Relaxed crystal structures

MgV2Rh2 (I4/mmm), relaxed in PBEsol:
{"group": "I4/mmm", "cell": {"a": 2.972, "c": 15.626}, "sites": [["Mg", "2a", 0, 0, 0], ["Rh", "4e", 0, 0, 0.3884], ["V", "4e", 0, 0, 0.2016]]}
